Relaxed structures from a DFT study of the reaction SiH4* + Cl* → SiH3* + HCl* on Mo(110) precovered with 8.9 Cl per nm²

They can include metastable forms and reference structures, such as a clean host or a free molecule. Learned potentials proposed many of the starting structures, and made any amorphous part.

A slab (Cl10Mo64), relaxed in rev-vdW-DF2 with the first 32 atoms held:
74
Lattice="10.9074 0 0 -3.6358 10.2836 0 0 0 27.5" pbc="T T F"
Mo 0 0 6
Mo 2.727 0 6
Mo 5.454 0 6
Mo 8.181 0 6
Mo -0.909 2.571 6
Mo 1.818 2.571 6
Mo 4.545 2.571 6
Mo 7.272 2.571 6
Mo -1.818 5.142 6
Mo 0.909 5.142 6
Mo 3.636 5.142 6
Mo 6.363 5.142 6
Mo -2.727 7.713 6
Mo 0 7.713 6
Mo 2.727 7.713 6
Mo 5.454 7.713 6
Mo 0.909 1.285 8.226
Mo 3.636 1.285 8.226
Mo 6.363 1.285 8.226
Mo 9.089 1.285 8.226
Mo 0 3.856 8.226
Mo 2.727 3.856 8.226
Mo 5.454 3.856 8.226
Mo 8.181 3.856 8.226
Mo -0.909 6.427 8.226
Mo 1.818 6.427 8.226
Mo 4.545 6.427 8.226
Mo 7.272 6.427 8.226
Mo -1.818 8.998 8.226
Mo 0.909 8.998 8.226
Mo 3.636 8.998 8.226
Mo 6.363 8.998 8.226
Mo -0.894 2.571 10.423
Mo 7.283 2.563 10.432
Mo -1.812 5.137 10.428
Mo 0.926 5.146 10.422
Mo 3.623 5.151 10.414
Mo 0.003 7.711 10.4
Mo 2.728 7.696 10.422
Mo 1.824 10.281 10.428
Mo 4.551 10.269 10.423
Mo 10.905 0.002 10.53
Mo 1.82 2.563 10.492
Mo 4.538 2.57 10.498
Mo 6.363 5.147 10.498
Mo 5.462 7.713 10.491
Mo 2.705 0.015 10.552
Mo 8.159 7.728 10.553
Mo -0.033 3.847 12.505
Mo 1.793 6.445 12.536
Mo 3.635 9.032 12.504
Mo 3.675 1.285 12.634
Mo 6.404 1.349 12.644
Mo 9.1 1.277 12.596
Mo 8.134 3.794 12.646
Mo 5.373 3.912 12.59
Mo -0.824 6.402 12.637
Mo 7.286 6.39 12.633
Mo 0.961 8.927 12.638
Mo 2.78 3.876 12.704
Mo 4.543 6.372 12.702
Mo -1.776 8.968 12.654
Mo 0.881 1.335 12.871
Mo 6.307 9.007 12.875
Cl 5.027 0.283 14.517
Cl 8.681 5.449 14.516
Cl 2.563 2.288 14.625
Cl -0.619 2.516 14.574
Cl 6.534 3.094 14.603
Cl 2.829 5.709 14.614
Cl 5.969 7.103 14.626
Cl -0.358 7.966 14.583
Cl 4.692 10.029 14.575
Cl -2.96 9.805 14.664
